Relaxed structures: amorphous SiO2/HfO2 with an oxide layer of 75% Be and 25% Zr

Each slab has the added oxide between SiO2 below and HfO2 above. Learned potentials melted, quenched and relaxed it. DFT then relaxed only its middle, for up to 12 steps.

A slab (Be6Hf24O106Si24Zr2), relaxed in r2SCAN:
162
Lattice="10.5 0 0 0 10.5 0 0 0 28" pbc="T T F"
O 0.8 4.905 5.231
O 2.121 7.28 5.215
O 3.674 9.359 5.52
O 4.831 1.484 5.625
O 0.813 2.128 5.577
O 10.127 7.461 5.586
O 3.021 3.514 5.692
Si 0.868 6.426 5.799
O 6.137 9.443 5.856
Si 1.425 3.586 5.98
O 0.05 10.174 5.989
Si 4.831 10.38 6.099
Si 3.241 7.932 6.187
Si 4.372 2.923 6.38
O 5.405 4.219 6.365
O 4.287 6.705 6.371
Si 9.913 8.779 6.54
O 6.742 6.724 6.608
Si 0.687 0.964 6.726
O 8.355 8.876 6.77
Si 6.857 8.357 6.852
Si 5.452 5.758 6.978
O 1.055 6.288 7.417
O 2.126 0.716 7.469
O 1.073 3.748 7.555
O 2.691 8.242 7.704
O 4.603 10.493 7.691
O 4.023 2.496 7.923
O 10.264 1.556 7.95
O 0.096 8.623 8.002
Si 3.498 0.993 8.321
Si 1.317 7.613 8.307
O 6.269 8.581 8.338
O 5.309 5.519 8.585
Si 0.381 2.865 8.709
O 9.629 3.574 9.401
O 7.21 4.164 9.628
O 1.467 2.604 9.844
O 3.38 0.916 9.924
Si 6.26 5.426 9.91
O 1.305 7.127 9.852
Si 6.755 8.406 9.871
O 7.842 1.585 10.029
O 7.11 6.831 10.094
Si 8.3 3.147 10.234
O 7.984 9.411 10.231
O 5.519 8.8 10.85
Si 2.564 2.008 10.854
Si 8.218 0.343 11.008
O 5.356 5.163 11.188
Si 2.111 7.11 11.232
O 2.943 8.482 11.181
Be 3.995 4.577 11.269
O 9.797 0.558 11.404
O 3.435 3.184 11.494
O 2.872 5.705 11.58
O 8.561 3.345 11.793
Si 4.319 8.973 11.87
O 1.803 1.178 12.019
O 4.236 0.006 12.448
O 7.375 0.286 12.366
Si 0.427 0.547 12.545
Be 9.542 4.169 12.507
O 1.151 6.979 12.591
O 0.564 4.034 12.688
O 0.619 9.522 13.015
O 4.399 8.035 13.2
Be 0.311 8.1 13.196
O 8.821 5.361 13.326
Hf 1.942 5.058 13.368
Be 7.286 10.302 13.733
Si 4.58 0.377 13.97
O 0.118 1.401 13.954
O 6.371 4.123 14.227
Si 7.435 5.341 14.205
O 6.696 6.768 14.222
O 4.85 1.932 14.308
O 3.595 4.237 14.314
O 9.796 7.697 14.378
O 5.894 9.998 14.418
Be 9.684 6.042 14.538
Si 4.948 3.485 14.77
O 8.389 10.079 14.809
Zr 5.21 7.823 14.94
O 0.616 5.501 14.999
O 3.422 10.274 15.003
Si 9.51 9.024 15.283
Be 2.062 9.583 15.548
O 8.363 5.402 15.614
O 3.801 6.648 15.637
O 0.471 9.728 15.632
Zr 0.296 1.378 15.866
O 5.104 3.665 16.458
O 10.009 3.161 16.703
O 8.764 8.617 16.695
O 2.156 1.218 16.774
O 2.605 8.981 16.84
O 5.653 8.99 16.85
O 5.683 1.073 16.876
O 2.296 3.906 16.945
O 9.189 0.826 17.007
Hf 0.548 4.956 16.955
O 5.895 6.242 17.1
Hf 7.38 10.453 17.137
Hf 3.928 0.054 17.199
Hf 3.818 5.372 17.178
Hf 7.661 5.468 17.51
O 1.876 6.319 17.605
O 9.614 6.19 17.776
Hf 5.633 2.598 18.346
Hf 9.345 2.336 18.527
Hf 2.147 2.562 18.497
Hf 5.722 7.808 18.524
Hf 2.345 7.989 18.52
O 7.405 1.459 18.598
Hf 9.21 7.992 18.559
O 3.927 1.489 18.663
O 7.466 3.935 18.719
O 4.032 6.764 18.719
O 0.53 1.419 18.848
O 0.48 4.003 18.942
O 4.125 4.041 18.911
O 7.497 6.836 18.947
O 0.5 8.823 18.926
O 4.041 9.323 18.933
O 7.512 9.328 18.866
O 2.257 2.86 20.596
O 5.754 2.862 20.598
O 9.256 2.857 20.6
O 2.256 8.108 20.612
O 5.755 8.11 20.612
O 9.255 8.106 20.61
O 2.257 0.134 20.799
O 5.759 0.135 20.801
O 9.257 0.129 20.804
O 2.256 5.386 20.796
O 5.761 5.386 20.801
O 9.258 5.384 20.797
Hf 0.507 4.272 21.082
Hf 4.007 4.274 21.082
Hf 7.509 4.272 21.085
Hf 0.508 9.52 21.095
Hf 4.007 9.522 21.095
Hf 7.506 9.52 21.097
Hf 2.258 1.611 22.181
Hf 5.758 1.61 22.182
Hf 9.258 1.606 22.184
Hf 2.257 6.853 22.191
Hf 5.759 6.855 22.193
Hf 9.259 6.852 22.191
O 0.508 0.462 22.613
O 4.008 0.463 22.612
O 7.507 0.461 22.617
O 0.51 2.901 22.552
O 4.003 2.902 22.552
O 7.503 2.899 22.554
O 0.507 5.706 22.612
O 4.007 5.707 22.611
O 7.513 5.706 22.615
O 0.507 8.148 22.567
O 4.006 8.148 22.567
O 7.503 8.146 22.568

A slab (Be6Hf24O106Si24Zr2), relaxed in r2SCAN:
162
Lattice="10.5 0 0 0 10.5 0 0 0 28" pbc="T T F"
O 8.537 1.519 5.296
O 7.627 9.33 5.333
O 7.318 6.586 5.398
O 9.685 7.836 5.528
O 0.241 3.421 5.639
O 8.149 4.062 5.571
O 1.026 5.926 5.803
O 5.529 4.662 5.943
Si 7.677 0.293 6.027
Si 9.214 2.897 5.955
Si 8.112 7.9 5.963
Si 7.079 5.138 6.133
O 2.837 4.144 6.19
Si 1.261 4.443 6.44
Si 0.442 7.311 6.381
O 6.146 0.677 6.46
O 1.574 8.473 6.647
Si 4.309 4.074 6.869
O 4.557 2.524 7.181
O 8.451 0.153 7.445
O 9.367 2.627 7.553
O 7.882 7.853 7.584
O 7.405 5.312 7.724
Si 5.653 1.527 7.78
O 10.353 6.924 7.832
O 3.285 7.091 7.945
Si 2.449 8.462 8.03
O 0.984 4.418 8.06
Si 8.473 1.536 8.313
O 4.376 4.827 8.303
O 7.002 2.208 8.383
O 3.362 9.729 8.378
Si 7.291 6.694 8.573
O 5.745 7.101 8.721
Si 4.351 6.326 8.879
O 5.134 0.8 9.085
Si 0.285 7.371 9.299
O 1.464 8.432 9.305
Si 0.537 4.482 9.632
Si 3.86 0.044 9.713
O 9.066 1.08 9.743
O 9.442 8.084 9.805
O 7.582 6.261 10.082
O 9.469 4.471 10.206
O 0.844 6.072 10.172
O 2.772 1.03 10.32
O 1.347 3.38 10.385
O 4.034 6.234 10.491
Be 2.049 2.175 10.908
O 4.555 9.621 10.887
Si 8.46 5.403 11.101
Si 8.902 0.681 11.303
O 5.001 3.88 11.275
Si 9.374 8.306 11.392
O 8.459 9.609 11.609
Si 4.347 5.269 11.776
O 10.401 0.831 11.94
O 7.82 1.654 11.94
O 9.136 6.703 11.929
O 0.37 8.456 11.942
O 7.66 4.589 12.238
Hf 6.214 2.717 12.321
O 2.808 4.908 12.349
O 4.989 1.216 12.44
Si 4.475 10.184 12.42
O 1.813 2.412 12.7
Zr 0.881 6.693 12.714
O 2.992 9.903 12.912
O 5.251 5.823 13.013
Si 0.544 1.432 13.286
Si 2.016 3.926 13.354
O 0.517 4.638 13.396
O 2.453 7.284 13.475
O 5.38 9.447 13.66
Be 2.728 8.713 13.766
Be 9.777 3.823 13.988
O 9.953 2.326 14.054
O 6.187 3.311 14.213
Hf 6.901 5.474 14.159
O 7.595 7.348 14.221
O 1.195 0.489 14.38
O 10.232 7.397 14.365
O 2.639 3.892 14.836
O 8.645 4.465 14.762
Si 8.818 8.198 14.827
O 8.687 9.829 14.761
Si 4.751 9.679 15.129
O 3.24 8.912 15.281
O 4.284 0.695 15.431
Be 6.088 2.592 15.558
Be 10.481 6.937 15.916
Hf 2.326 0.476 15.986
Hf 8.975 0.581 16.305
O 6.821 5.428 16.255
O 9.166 7.878 16.383
O 5.438 9.003 16.44
O 7.269 2.067 16.515
O 4.978 2.973 16.576
O 1.433 7.123 16.565
Zr 3.35 4.096 16.704
O 10.062 5.595 16.713
O 0.31 10.278 16.653
Hf 8.631 4.23 16.797
O 9.797 2.498 16.867
O 4.207 5.985 16.877
O 2.22 2.149 17.072
Hf 3.278 7.81 17.195
O 2.663 9.802 17.647
O 8.063 9.93 17.672
Be 8.63 8.119 17.804
O 1.955 4.435 18.12
Hf 6.003 5.91 18.105
Hf 0.674 2.632 18.331
Hf 6.029 2.605 18.282
Hf 0.761 6.053 18.333
O 7.276 7.524 18.291
Hf 6.197 9.352 18.303
O 7.314 4.216 18.389
Hf 0.838 9.392 18.412
O 5.351 0.712 18.694
O 4.798 7.781 18.727
O 4.763 4.183 18.772
O 10.023 4.259 18.843
O 2.074 7.623 18.829
O 9.944 7.846 18.76
O 10.456 0.761 18.908
O 6.03 2.49 20.448
O 6.027 9.501 20.447
O 0.782 2.485 20.469
O 0.781 5.99 20.472
O 6.028 5.994 20.451
O 0.782 9.492 20.47
O 3.498 5.994 20.648
O 3.501 2.492 20.652
O 8.755 2.487 20.656
O 8.755 5.99 20.659
O 3.498 9.493 20.65
O 8.754 9.489 20.654
Hf 4.617 0.743 20.931
Hf 4.616 4.243 20.932
Hf 4.615 7.745 20.93
Hf 9.873 0.738 20.951
Hf 9.87 4.238 20.954
Hf 9.871 7.741 20.953
Hf 7.278 2.488 22.037
Hf 7.278 5.991 22.038
Hf 7.278 9.492 22.036
Hf 2.037 2.489 22.051
Hf 2.037 5.991 22.051
Hf 2.037 9.491 22.052
O 0.742 0.743 22.428
O 5.985 0.747 22.408
O 0.74 4.24 22.428
O 5.984 4.245 22.405
O 0.741 7.742 22.428
O 5.985 7.75 22.401
O 3.186 0.74 22.468
O 8.428 0.737 22.47
O 3.184 4.242 22.466
O 8.424 4.238 22.469
O 3.185 7.741 22.467
O 8.425 7.741 22.471

A slab (Be6Hf24O106Si24Zr2), relaxed in r2SCAN:
162
Lattice="10.5 0 0 0 10.5 0 0 0 28" pbc="T T F"
O 0.289 7.352 5.357
O 8.168 8.371 5.355
O 7.539 0.433 5.515
O 5.524 9.154 5.487
O 8.546 5.795 5.565
O 2.95 8.216 5.562
O 7.878 3.098 5.891
Si 9.219 7.242 5.89
Si 7.068 9.426 5.957
O 3.415 0.221 6.217
Si 4.06 9.236 6.216
O 9.895 1.526 6.284
O 10.325 4.081 6.262
Si 1.636 7.568 6.283
Si 8.265 1.59 6.392
O 1.94 2.366 6.41
Si 8.732 4.411 6.383
Si 0.412 2.685 6.827
O 2.099 6.208 7.056
Si 2.875 1.327 7.261
O 9.375 7.399 7.507
O 1.203 8.597 7.473
O 7.112 9.356 7.589
O 4.313 8.902 7.767
O 4.19 2.051 7.907
O 8.316 4.594 7.927
O 7.849 1.303 7.971
O 9.588 9.929 8.221
Si 10.303 8.498 8.27
O 6.437 6.778 8.429
O 1.874 0.763 8.451
O 0.317 2.795 8.456
O 5.764 4.244 8.456
O 3.12 4.274 8.481
Si 2.657 5.803 8.531
Si 8.041 10.284 8.556
Si 7.012 5.239 8.727
Si 4.426 3.384 8.81
Si 5.1 7.758 8.821
O 3.954 6.67 8.986
Si 0.976 1.714 9.453
O 1.569 6.098 9.689
O 10.342 8.034 9.808
O 7.866 0.009 10.148
O 7.569 5.075 10.238
O 4.603 2.72 10.268
O 5.382 8.342 10.337
O 10.323 1.026 10.351
O 1.994 2.432 10.475
Si 1.034 7.309 10.624
O 2.097 8.501 10.888
Si 8.85 0.994 11.041
Si 3.421 2.047 11.142
O 8.291 2.535 11.211
O 3.35 0.43 11.31
Si 7.869 4.102 11.486
O 4.71 6.284 11.93
Si 5.108 7.836 11.91
O 0.458 6.67 11.989
Si 2.676 9.58 11.965
O 6.439 4.099 12.274
O 1.011 4.098 12.41
O 9.009 4.861 12.378
O 8.976 0.231 12.467
O 3.582 2.874 12.517
O 3.959 8.794 12.592
Be 5.286 5.136 12.659
Si 0.029 5.307 12.755
O 6.377 7.971 12.968
O 1.451 9.98 12.981
Zr 2.029 3.075 13.727
Be 6.172 3.494 13.703
O 5.897 1.833 13.881
O 9.304 7.853 14.103
Zr 9.647 9.839 14.082
O 3.04 1.119 14.234
O 5.202 4.721 14.217
Be 1.663 0.356 14.281
O 0.585 1.873 14.443
O 0.228 5.555 14.39
Be 7.372 1.863 14.508
O 7.578 3.404 14.493
Si 4.567 1.353 14.747
Hf 7.235 7.674 14.7
O 8.632 1.154 15.042
Be 9.725 6.602 15.026
O 8.229 5.889 15.2
O 2.505 4.266 15.253
O 7.951 9.384 15.429
O 0.797 10.016 15.388
O 4.991 10.455 15.44
Be 9.893 2.104 15.47
Si 7.995 4.372 15.732
O 4.396 2.604 15.8
Hf 4.515 4.587 16.088
O 9.439 3.718 16.248
O 6.132 7.182 16.31
Hf 1.189 5.199 16.456
O 10.349 6.748 16.543
O 6.646 4.33 16.7
O 3.006 6.071 16.808
O 10.081 1.421 16.941
Hf 8.221 0.237 17.018
O 6.612 1.539 16.994
O 2.942 0.787 17.241
Hf 1.059 10.456 17.336
Hf 4.992 0.043 17.387
O 1.3 3.68 17.816
O 9.673 9.48 17.771
O 6.776 9.566 17.907
O 4.372 8.772 18.005
O 4.494 3.794 18.081
Hf 6.343 7.621 18.234
O 1.546 8.731 18.155
Hf 2.965 2.448 18.416
Hf 6.491 2.963 18.406
Hf 3.027 7.345 18.411
Hf 10.102 7.627 18.354
Hf 9.849 2.792 18.461
O 8.243 3.875 18.724
O 8.224 6.923 18.738
O 8.354 1.32 18.877
O 4.787 1.394 18.93
O 1.188 6.331 18.864
O 4.814 6.443 18.933
O 1.163 1.344 18.954
O 2.997 2.483 20.536
O 6.493 2.48 20.535
O 9.996 2.478 20.535
O 2.989 7.731 20.53
O 6.496 7.729 20.532
O 9.998 7.729 20.532
O 2.995 5.205 20.726
O 6.496 5.203 20.726
O 9.996 5.2 20.722
O 2.996 10.457 20.727
O 6.496 10.453 20.724
O 9.996 10.453 20.724
Hf 1.247 1.073 21.018
Hf 4.747 1.074 21.019
Hf 8.246 1.071 21.017
Hf 1.245 6.323 21.014
Hf 4.745 6.321 21.014
Hf 8.247 6.32 21.015
Hf 2.995 3.738 22.119
Hf 6.495 3.736 22.118
Hf 9.996 3.736 22.117
Hf 2.994 8.986 22.115
Hf 6.495 8.986 22.114
Hf 9.996 8.985 22.115
O 1.246 2.445 22.49
O 4.747 2.446 22.491
O 8.245 2.444 22.486
O 1.244 4.887 22.544
O 4.745 4.888 22.544
O 8.247 4.886 22.545
O 1.245 7.694 22.488
O 4.742 7.696 22.482
O 8.247 7.694 22.485
O 1.244 10.136 22.544
O 4.746 10.136 22.544
O 8.245 10.135 22.543

A slab (Be6Hf24O106Si24Zr2), relaxed in r2SCAN:
162
Lattice="10.5 0 0 0 10.5 0 0 0 28" pbc="T T F"
O 8.62 4.161 5.202
O 5.714 4.137 5.395
O 0.747 5.16 5.36
O 2.702 7.331 5.488
O 5.277 7.773 5.674
O 3.892 2.138 5.822
O 7.341 6.293 5.811
Si 7.195 4.681 5.872
Si 10.064 4.243 6.022
O 3.81 9.864 5.999
O 3.202 4.806 6.111
Si 2.022 5.938 6.077
Si 4.367 3.67 6.245
Si 3.845 8.242 6.242
O 0.061 2.708 6.371
Si 6.628 7.547 6.528
O 7.486 8.92 6.46
O 9.301 0.423 6.64
Si 3.911 0.792 6.78
Si 8.727 9.537 7.291
O 7.202 4.192 7.41
O 9.757 8.275 7.374
Si 9.943 1.676 7.495
O 9.688 4.899 7.473
O 1.394 6.51 7.46
O 2.667 0.768 7.791
O 5.21 1.019 7.776
O 4.679 3.568 7.834
O 3.847 7.892 7.846
O 6.277 7.185 8.095
Si 0.535 7.675 8.18
Si 8.517 4.153 8.33
O 8.979 2.593 8.447
O 1.433 8.998 8.424
O 0.371 0.977 8.627
O 8.257 10.079 8.742
Si 1.675 0.043 8.828
Si 5.148 2.332 8.763
Si 4.896 7.31 8.953
O 4.504 5.895 9.576
O 0.046 7.121 9.607
O 6.44 2.564 9.672
O 3.973 1.905 9.772
O 8.499 4.75 9.927
O 5.068 8.422 10.108
Si 8.51 10.118 10.34
O 2.119 -0.001 10.426
O 2.168 5.952 10.659
O 10.054 9.857 10.718
Be 3.375 1.038 10.786
O 8.091 1.108 10.797
Si 3.693 5.519 10.93
Si 6.58 1.603 10.987
Si 0.839 6.786 10.975
O 7.524 9.025 11.013
O 5.611 0.285 11.078
O 3.849 3.953 11.216
Si 5.922 9.173 11.271
Si 8.847 5.096 11.526
Si 0.927 9.789 11.551
O 1.264 8.203 11.702
O 10.372 5.733 11.751
O 3.308 1.603 12.236
O 5.946 2.585 12.207
O 4.257 6.255 12.214
O 7.952 6.32 12.223
Si 4.288 2.939 12.39
O 8.803 3.91 12.65
O 1.05 0.319 12.746
O 5.457 8.674 12.701
Be 1.853 1.607 12.922
O 8.107 1.209 13.228
O 1.419 2.932 13.589
Si 8.486 6.988 13.645
O 9.416 8.279 13.565
Hf 5.25 6.957 13.709
O 4.026 3.54 13.824
Hf 7.365 2.773 14
Be 9.314 1.091 14.079
Be 2.596 3.832 14.148
O 6.187 5.09 14.318
Hf 10.479 4.159 14.49
O 7.118 7.478 14.464
O 9.323 5.888 14.586
O 6.098 1.533 14.844
O 1.946 5.007 14.891
Be 9.327 9.037 14.879
O 9.362 2.501 14.95
O 9.764 10.478 14.988
O 3.998 7.223 15.166
Si 6.322 4.979 15.923
Be 7.243 7.575 16.067
O 7.14 3.574 16.182
O 8.713 8.297 16.207
Zr 2.813 6.212 16.393
O 0.006 4.562 16.45
O 1.113 2.179 16.619
O 4.807 5.031 16.589
O 7.455 6.007 16.576
Zr 5.956 1.113 16.695
O 4.2 2.326 16.718
O 0.944 7.157 16.652
O 4.353 10.272 16.705
Hf 9.955 0.905 16.783
O 1.139 10.12 16.799
O 7.918 0.385 16.924
Hf 9.593 6.379 16.929
O 6.325 8.194 17.22
Hf 2.698 1.034 17.261
O 3.022 7.689 17.918
O 9.504 2.495 18.101
Hf 0.819 3.575 18.123
O 2.595 4.915 18.145
Hf 4.618 8.916 18.135
Hf 8.018 9.211 18.117
Hf 4.433 3.68 18.19
Hf 1.062 8.676 18.159
O 6.212 2.399 18.332
Hf 7.794 3.659 18.251
O 9.663 7.739 18.442
O 9.563 5.041 18.627
O 9.811 10.259 18.57
O 2.596 2.437 18.677
O 6.189 4.887 18.734
O 2.75 10.118 18.735
O 6.197 10.171 18.724
O 0.936 3.801 20.297
O 4.434 3.807 20.294
O 7.943 3.801 20.296
O 7.947 9.05 20.305
O 0.939 9.05 20.304
O 4.438 9.055 20.302
O 0.935 1.078 20.499
O 4.436 1.08 20.494
O 7.939 1.077 20.498
O 0.937 6.329 20.497
O 4.439 6.333 20.489
O 7.94 6.33 20.494
Hf 2.688 5.218 20.778
Hf 6.188 5.22 20.777
Hf 9.689 5.216 20.782
Hf 2.685 10.467 20.787
Hf 6.187 10.468 20.786
Hf 9.688 10.465 20.79
Hf 0.936 2.556 21.884
Hf 4.436 2.556 21.878
Hf 7.937 2.554 21.882
Hf 0.939 7.802 21.889
Hf 4.44 7.803 21.884
Hf 7.941 7.801 21.887
O 6.185 3.85 22.248
O 2.687 1.41 22.309
O 6.185 1.41 22.307
O 9.685 1.408 22.312
O 9.686 3.85 22.258
O 2.685 3.851 22.253
O 2.692 6.656 22.306
O 6.189 6.657 22.305
O 9.688 6.655 22.31
O 2.687 9.099 22.26
O 6.19 9.099 22.258
O 9.692 9.097 22.267

A slab (Be6Hf24O106Si24Zr2), relaxed in r2SCAN:
162
Lattice="10.5 0 0 0 10.5 0 0 0 28" pbc="T T F"
O 3.919 6.022 5.343
O 6.755 5.609 5.353
O 9.316 6.219 5.36
O 10.026 8.776 5.359
O 8.464 3.611 5.527
O 1.366 6.71 5.525
O 8.96 0.891 5.742
Si 8.218 5.173 5.926
Si 10.4 7.28 5.927
O 2.693 2.35 6.04
Si 5.292 5.45 6.026
O 5.055 3.831 6.094
O 0.951 0.298 6.207
Si 9.948 10.167 6.209
Si 8.991 2.382 6.446
Si 2.692 6.386 6.377
O 4.995 1.237 6.734
Si 4.161 2.634 6.711
O 0.071 2.704 6.718
Si 1.38 1.749 6.805
O 3.12 7.67 7.271
O 5.299 9.043 7.345
O 5.401 6.365 7.393
O 2.547 5.173 7.47
O 8.339 5.241 7.545
O 10.437 7.407 7.558
O 9.418 9.768 7.708
O 8.08 2.36 7.8
Si 5.199 0.071 7.86
Si 4.609 7.704 7.928
O 3.86 3.095 8.233
O 1.715 1.569 8.368
O 6.625 0.3 8.568
Si 9.597 8.398 8.557
O 3.906 0.121 8.838
Si 3.162 4.442 8.798
O 8.208 7.57 8.827
Si 8.342 5.941 8.986
Si 7.624 1.465 9.093
Si 2.766 1.085 9.525
O 4.846 7.502 9.546
O 6.889 5.542 9.637
O 1.811 4.263 9.706
O 4.278 5.077 9.703
O 0.02 8.626 9.832
O 6.728 2.587 9.887
O 8.684 0.771 10.076
Si 5.479 6.018 10.14
O 9.334 5.652 10.227
O 1.754 0.221 10.391
O 3.489 2.088 10.596
Si 1.026 9.388 10.862
O 2.25 8.402 11.198
Si 1.365 4.329 11.279
Be 9.018 0.087 11.375
Si 6.622 2.508 11.487
O 0.221 3.236 11.691
O 5.344 6.263 11.722
Zr 4.141 7.985 11.717
O 0.784 5.784 11.767
Si 9.659 5.969 11.836
O 5.71 9.114 11.761
O 6.02 1.096 11.9
O 10.416 9.986 11.919
Si 3.789 2.859 12.013
O 5.385 3.51 11.996
O 8.076 2.718 12.097
O 2.766 4.126 12.063
O 8.995 7.294 12.5
Si 6.456 10.243 12.642
O 8.092 10.156 12.586
Si 9.464 3.229 12.797
O 9.09 4.841 12.88
O 3.588 1.984 13.303
O 3.621 7.707 13.522
Be 8.025 7.289 13.74
O 0.914 8.151 13.796
Hf 9.803 9.281 13.819
Zr 5.907 4.976 13.851
O 9.817 2.409 14.086
O 5.842 10.17 14.117
O 4.134 4.917 14.298
O 6.673 6.801 14.284
Si 2.321 7.808 14.479
Be 2.773 2.219 14.573
O 6.884 3.477 14.64
Be 2.738 4.902 14.834
O 8.288 8.404 14.81
O 2.137 3.519 15.154
O 2.155 6.35 15.224
O 10.431 10.487 15.165
Be 6.786 8.066 15.317
O 2.808 0.949 15.436
Be 9.746 1.53 15.399
O 2.787 8.973 15.502
Hf 4.517 10.323 15.58
O 8.425 1.695 16.346
O 5.74 8.67 16.328
O 5.415 1.471 16.521
Hf 6.85 2.992 16.555
O 5.877 4.857 16.633
O 0.354 1.727 16.701
Hf 1.558 10.408 16.77
O 0.333 5.102 16.903
O 0.707 8.452 16.951
Hf 1.563 3.365 17.144
Hf 1.744 6.65 17.284
O 2.903 4.826 17.59
O 3.633 10.076 17.557
O 3.541 7.188 17.948
O 2.7 1.965 17.965
O 8.66 6.919 18.018
O 8.297 3.527 18.064
Hf 9.447 1.559 18.216
Hf 4.797 5.218 18.2
Hf 5.005 8.543 18.249
O 8.625 10.233 18.26
Hf 4.515 1.415 18.392
Hf 9.485 5.147 18.39
Hf 9.691 8.594 18.362
O 5.513 3.24 18.677
O 0.638 10.418 18.68
O 0.335 3.319 18.83
O 5.904 6.819 18.844
O 0.576 6.758 18.907
O 5.76 10.334 18.894
O 4.57 1.567 20.459
O 9.82 1.572 20.457
O 4.574 5.068 20.46
O 9.823 5.073 20.458
O 4.576 8.573 20.462
O 9.827 8.565 20.46
O 1.845 1.567 20.653
O 7.095 1.568 20.656
O 1.849 5.068 20.655
O 7.099 5.069 20.654
O 1.854 8.567 20.654
O 7.101 8.566 20.655
Hf 0.731 3.318 20.94
Hf 5.98 3.318 20.943
Hf 0.733 6.818 20.944
Hf 5.984 6.817 20.944
Hf 0.734 10.316 20.94
Hf 5.982 10.316 20.944
Hf 3.316 1.566 22.042
Hf 8.566 1.568 22.041
Hf 3.316 5.065 22.044
Hf 8.568 5.068 22.043
Hf 3.32 8.566 22.045
Hf 8.57 8.566 22.044
O 4.608 3.317 22.412
O 9.858 3.32 22.409
O 4.611 6.815 22.413
O 9.862 6.817 22.415
O 4.611 10.318 22.417
O 9.86 10.32 22.408
O 2.167 3.315 22.47
O 7.418 3.319 22.471
O 2.17 6.818 22.473
O 7.421 6.817 22.473
O 2.169 10.315 22.469
O 7.42 10.316 22.47

A slab (Be6Hf24O106Si24Zr2), relaxed in r2SCAN:
162
Lattice="10.5 0 0 0 10.5 0 0 0 28" pbc="T T F"
O 10.09 9.16 5.19
O 9.346 1.275 5.274
O 10.116 6.56 5.26
O 9.196 4.045 5.406
O 2.081 8.043 5.499
Si 0.441 7.893 5.771
O 7.469 5.895 5.94
Si 9.2 10.285 5.966
Si 9.087 5.543 6.051
O 4.703 9.292 6.09
O 7.614 9.796 6.062
Si 9.341 2.633 6.195
O 4.55 5.86 6.247
O 5.853 1.203 6.256
Si 3.198 8.731 6.572
Si 6.062 10.117 6.601
O 5.995 3.833 6.717
Si 6.083 5.442 6.713
O 0.166 2.857 7.097
Si 6.465 2.39 7.199
O 8.076 2.392 7.175
O 2.293 9.936 7.166
Si 3.392 6.002 7.448
O 0.282 7.858 7.413
O 10.027 10.475 7.371
O 1.754 5.787 7.514
O 9.614 5.577 7.628
O 3.493 7.612 7.724
Si 1.002 10.329 8.066
O 6.267 6.156 8.156
Si 0.398 6.431 8.223
O 6.15 9.936 8.218
O 3.85 4.76 8.418
O 1.461 1.271 8.647
Si 0.568 2.601 8.639
O 6.029 2.026 8.717
O 1.463 3.763 9.264
Si 6.261 0.549 9.38
O 9.701 2.3 9.456
O 0.995 9.479 9.475
Si 6.67 6.884 9.581
O 8.258 7.077 9.604
Si 3.016 4.071 9.666
O 0.256 6.471 9.813
O 6.065 8.341 9.998
O 7.713 0.512 10.079
O 3.735 2.777 10.249
O 4.945 0.113 10.37
Be 3.568 1.318 10.572
Si 9.034 1.351 10.581
Si 9.329 6.394 10.628
O 2.844 5.336 10.668
O 8.818 4.839 10.782
O 6.188 6.08 10.923
O 3.802 7.821 10.992
Si 4.98 8.968 11.01
Si 1.12 10.176 10.964
O 2.43 0.566 11.137
O 10.168 0.397 11.194
O 8.47 2.325 11.724
Si 3.345 6.412 11.711
Si 8.283 3.888 11.983
O 9.378 7.164 12.003
O 1.226 9.111 12.173
O 6.706 4.088 12.345
Si 6.018 5.533 12.431
O 5.292 9.204 12.557
O 4.397 5.531 12.674
O 2.264 6.823 12.796
O 9.075 4.352 13.275
O 1.162 3.813 13.42
Be 9.591 7.499 13.43
Si 1.738 8.223 13.389
O 6.372 6.255 13.87
Be 2.416 3.652 14.081
Si 10.285 3.996 14.24
O 0.451 7.767 14.227
O 2.801 8.964 14.433
O 4.889 1.053 14.507
Zr 4.851 9.693 14.468
Be 7.267 7.374 14.591
O 8.763 7.27 14.68
O 3.482 3.571 15.061
O 9.993 2.745 15.223
O 6.455 8.605 15.174
O 10.304 5.189 15.341
Zr 4.775 5.356 15.332
Be 10.24 6.744 15.342
Be 4.691 2.346 15.393
O 5.955 3.428 15.542
O 3.243 6.562 15.513
Hf 2.601 8.183 16.541
O 5.571 6.592 16.752
O 0.616 7.226 16.756
O 4.424 9.37 16.79
O 4.115 1.797 16.858
Hf 9.982 3.645 16.988
O 8.157 4.757 17.11
O 1.156 9.676 17.137
O 1.326 4.623 17.223
O 8.216 7.442 17.218
O 8.108 9.901 17.169
O 4.543 4.439 17.337
Hf 6.451 8.478 17.282
Hf 6.641 3.442 17.396
O 0.901 2.182 17.609
Hf 2.812 3.263 17.633
Hf 9.82 8.685 17.559
O 8.491 2.324 17.69
O 2.945 7.128 18.245
Hf 4.495 0.579 18.473
Hf 7.918 0.701 18.649
O 6.179 1.834 18.559
Hf 1.13 6.029 18.622
Hf 4.711 6.007 18.639
Hf 1.311 0.557 18.666
Hf 8.156 6.065 18.68
O 9.916 4.741 19.038
O 6.343 7.243 18.977
O 9.964 7.35 19.042
O 6.249 9.876 18.968
O 2.963 1.878 19.068
O 6.442 4.679 19.088
O 2.93 9.87 19.118
O 9.882 10.203 19.062
O 2.873 4.715 19.184
O 1.133 0.593 20.766
O 4.645 0.588 20.77
O 8.145 0.592 20.768
O 1.128 5.841 20.763
O 4.644 5.837 20.765
O 8.133 5.843 20.766
O 1.134 3.317 20.957
O 4.637 3.311 20.954
O 8.134 3.316 20.959
O 1.139 8.567 20.953
O 4.642 8.564 20.958
O 8.14 8.566 20.963
Hf 2.885 4.431 21.244
Hf 6.386 4.434 21.249
Hf 9.883 4.435 21.247
Hf 2.89 9.683 21.25
Hf 9.89 9.687 21.25
Hf 6.393 9.683 21.252
Hf 4.638 1.85 22.349
Hf 8.137 1.849 22.349
Hf 1.135 1.85 22.348
Hf 1.136 7.1 22.343
Hf 4.639 7.097 22.346
Hf 8.139 7.097 22.351
O 2.887 0.558 22.717
O 6.394 0.559 22.721
O 9.89 0.559 22.724
O 2.886 5.808 22.709
O 6.388 5.808 22.722
O 9.883 5.809 22.719
O 2.886 2.999 22.774
O 6.383 3.001 22.778
O 9.885 3.001 22.776
O 2.887 8.247 22.775
O 6.387 8.249 22.78
O 9.892 8.25 22.776
